Relaxed structures: Nb(110) on ZrO2(001) (tetragonal zirconia structure)

The metal film is strained to fit the substrate, and the learned potential PET-MAD placed it. DFT then relaxed the substrate's upper half and the film's two nearest planes, with the rest of the film rigid.

The substrate's slab alone (48 O and 24 Zr atoms), relaxed in r2SCAN+rVV10:
72
Lattice="3.5935 7.187 0 -7.187 7.187 0 0 0 29.4906" pbc="T T F"
O -1.832 3.592 5.5
O 1.761 3.592 5.5
O -5.426 7.185 5.5
O -1.832 7.185 5.5
O 1.761 7.185 5.5
O -1.832 10.779 5.5
Zr -0.037 3.592 6.444
Zr -3.631 7.185 6.444
Zr -0.037 7.185 6.444
Zr 3.556 7.185 6.444
Zr -3.631 10.779 6.444
Zr -0.037 10.779 6.444
O -0.031 1.795 7.387
O -3.624 5.389 7.387
O -0.031 5.389 7.387
O -3.624 8.982 7.387
O -0.031 8.982 7.387
O -3.624 12.576 7.387
O -1.819 3.592 8.101
O 1.775 3.592 8.101
O -5.412 7.186 8.101
O -1.819 7.186 8.101
O 1.775 7.186 8.101
O -1.819 10.779 8.101
Zr -1.796 1.796 9.085
Zr -5.389 5.389 9.085
Zr -1.796 5.389 9.085
Zr 1.798 5.389 9.085
Zr -5.389 8.983 9.085
Zr -1.796 8.983 9.085
O 0 1.797 10.118
O -3.594 5.39 10.118
O 0 5.39 10.118
O -3.593 8.984 10.118
O 0 8.984 10.118
O -3.593 12.577 10.118
O -1.79 3.594 10.741
O -5.385 7.187 10.739
O -1.791 7.189 10.738
O 1.803 7.186 10.739
O -5.385 10.783 10.737
O -1.789 10.778 10.738
Zr -3.594 3.593 11.735
Zr 0 3.597 11.735
Zr -3.595 7.186 11.732
Zr -0.002 7.187 11.731
Zr 3.592 7.185 11.735
Zr -3.595 10.782 11.729
O 0.003 1.798 12.69
O -3.448 5.391 12.689
O 0.144 5.394 12.692
O -3.607 8.986 12.684
O 0.017 8.981 12.698
O -3.434 12.574 12.687
O -1.7 3.597 13.476
O -5.298 7.187 13.481
O -1.708 7.193 13.47
O 1.903 7.181 13.475
O -5.302 10.785 13.475
O -1.696 10.774 13.473
Zr -1.454 1.797 14.401
Zr -1.971 5.394 14.396
Zr 1.621 5.392 14.405
Zr -5.049 8.987 14.405
Zr -1.447 8.982 14.41
Zr -1.969 12.573 14.397
O 0.313 1.805 15.335
O -3.731 5.385 15.331
O -0.143 5.405 15.335
O -3.277 8.984 15.329
O 0.319 8.976 15.343
O -3.731 12.567 15.331

The substrate's slab alone (48 O and 24 Zr atoms), relaxed in r2SCAN+rVV10:
72
Lattice="3.5935 7.187 0 -7.187 7.187 0 0 0 29.4906" pbc="T T F"
O -1.832 3.592 5.5
O 1.761 3.592 5.5
O -5.426 7.185 5.5
O -1.832 7.185 5.5
O 1.761 7.185 5.5
O -1.832 10.779 5.5
Zr -0.037 3.592 6.444
Zr -3.631 7.185 6.444
Zr -0.037 7.185 6.444
Zr 3.556 7.185 6.444
Zr -3.631 10.779 6.444
Zr -0.037 10.779 6.444
O -0.031 1.795 7.387
O -3.624 5.389 7.387
O -0.031 5.389 7.387
O -3.624 8.982 7.387
O -0.031 8.982 7.387
O -3.624 12.576 7.387
O -1.819 3.592 8.101
O 1.775 3.592 8.101
O -5.412 7.186 8.101
O -1.819 7.186 8.101
O 1.775 7.186 8.101
O -1.819 10.779 8.101
Zr -1.796 1.796 9.085
Zr -5.389 5.389 9.085
Zr -1.796 5.389 9.085
Zr 1.798 5.389 9.085
Zr -5.389 8.983 9.085
Zr -1.796 8.983 9.085
O 0 1.797 10.118
O -3.594 5.39 10.118
O 0 5.39 10.118
O -3.593 8.984 10.118
O 0 8.984 10.118
O -3.593 12.577 10.118
O -1.798 3.593 10.73
O 1.796 3.593 10.73
O -5.391 7.187 10.73
O -1.798 7.187 10.73
O 1.796 7.187 10.73
O -1.798 10.78 10.73
Zr -0.001 3.588 11.728
Zr -3.595 7.181 11.728
Zr -0.001 7.181 11.728
Zr -3.595 10.775 11.728
Zr -0.001 10.775 11.728
Zr -3.595 14.368 11.728
O -0.005 1.791 12.699
O -3.599 5.385 12.699
O -0.005 5.385 12.699
O -3.599 8.978 12.699
O -0.005 8.978 12.699
O -3.599 12.572 12.699
O -1.808 3.587 13.439
O 1.786 3.587 13.439
O -5.401 7.181 13.439
O -1.808 7.181 13.439
O 1.786 7.181 13.439
O -1.808 10.774 13.439
Zr -1.816 5.384 14.374
Zr 1.777 5.384 14.374
Zr -5.41 8.977 14.374
Zr -1.816 8.977 14.374
Zr 1.777 8.977 14.374
Zr -1.816 12.571 14.374
O -0.018 1.79 15.314
O -3.611 5.384 15.314
O -0.018 5.384 15.314
O -3.611 8.977 15.314
O -0.018 8.977 15.314
O -3.611 12.571 15.314

The strained film alone (40 Nb atoms), relaxed in r2SCAN+rVV10:
40
Lattice="3.5935 7.187 0 -7.187 7.187 0 0 0 29.4906" pbc="T T F"
Nb 0.643 1.817 17.584
Nb -1.872 3.254 17.584
Nb -4.388 4.692 17.584
Nb 1.002 4.692 17.584
Nb -1.513 6.129 17.584
Nb -4.029 7.566 17.584
Nb 1.362 7.566 17.584
Nb -1.154 9.004 17.584
Nb -3.669 10.441 17.584
Nb -3.31 13.316 17.584
Nb -0.794 1.097 19.798
Nb -0.434 3.972 19.798
Nb -2.95 5.409 19.798
Nb 2.44 5.409 19.798
Nb -5.465 6.846 19.798
Nb -0.075 6.846 19.798
Nb -2.591 8.284 19.798
Nb -5.106 9.721 19.798
Nb 0.284 9.721 19.798
Nb -2.231 11.159 19.798
Nb 0.646 1.815 22.119
Nb -1.869 3.253 22.119
Nb -4.385 4.69 22.119
Nb 1.005 4.69 22.119
Nb -1.51 6.128 22.119
Nb -4.026 7.565 22.119
Nb 1.365 7.565 22.119
Nb -1.151 9.002 22.119
Nb -3.666 10.44 22.119
Nb -3.307 13.315 22.119
Nb -0.791 1.097 24.45
Nb -0.432 3.971 24.45
Nb -2.948 5.409 24.45
Nb 2.443 5.409 24.45
Nb -5.463 6.846 24.45
Nb -0.073 6.846 24.45
Nb -2.588 8.284 24.45
Nb -5.104 9.721 24.45
Nb 0.287 9.721 24.45
Nb -2.229 11.159 24.45
